Relaxed crystal structures

BaCdSbP (I4/mmm), relaxed in r2SCAN+rVV10:
{"group": "I4/mmm", "cell": {"a": 4.359, "c": 23.639}, "sites": [["Ba", "4e", 0, 0, 0.1183], ["Cd", "4d", 0, 0.5, 0.25], ["Sb", "4c", 0, 0.5, 0], ["P", "4e", 0, 0, 0.318]]}

BaMgBi2 (P21/m), relaxed in r2SCAN+rVV10:
{"group": "P2_1/m", "cell": {"a": 4.711, "b": 4.672, "c": 12.435, "beta": 90.85}, "sites": [["Ba", "2e", 0.2405, 0.25, 0.226], ["Mg", "2e", 0.75, 0.25, 0.5003], ["Bi", "2e", 0.7195, 0.25, 0.0024], ["Bi", "2e", 0.2556, 0.25, 0.6455]]}

NaBaBiTe (P21/m), relaxed in r2SCAN+rVV10:
{"group": "P2_1/m", "cell": {"a": 4.706, "b": 4.65, "c": 12.779, "beta": 90.74}, "sites": [["Ba", "2e", 0.2412, 0.25, 0.2204], ["Na", "2e", 0.7501, 0.25, 0.5009], ["Bi", "2e", 0.72, 0.25, 0.0024], ["Te", "2e", 0.2555, 0.25, 0.657]]}

BaCaBi2 (P21/m), relaxed in r2SCAN+rVV10:
{"group": "P2_1/m", "cell": {"a": 4.981, "b": 4.846, "c": 12.821, "beta": 91.46}, "sites": [["Ba", "2e", 0.2327, 0.25, 0.2146], ["Ca", "2e", 0.7501, 0.25, 0.5031], ["Bi", "2e", 0.7023, 0.25, 0.0055], ["Bi", "2e", 0.2604, 0.25, 0.6567]]}

KBaBiTe (P21/m), relaxed in r2SCAN+rVV10:
{"group": "P2_1/m", "cell": {"a": 4.81, "b": 4.716, "c": 13.563, "beta": 90.89}, "sites": [["Ba", "2e", 0.2382, 0.25, 0.2062], ["K", "2e", 0.7502, 0.25, 0.502], ["Bi", "2e", 0.7136, 0.25, 0.0034], ["Te", "2e", 0.2581, 0.25, 0.6782]]}

BaMgSb2 (P21/m), relaxed in r2SCAN+rVV10:
{"group": "P2_1/m", "cell": {"a": 4.621, "b": 4.543, "c": 12.349, "beta": 91.45}, "sites": [["Ba", "2e", 0.2331, 0.25, 0.2232], ["Mg", "2e", 0.75, 0.25, 0.5008], ["Sb", "2e", 0.706, 0.25, 0.0033], ["Sb", "2e", 0.2593, 0.25, 0.6409]]}
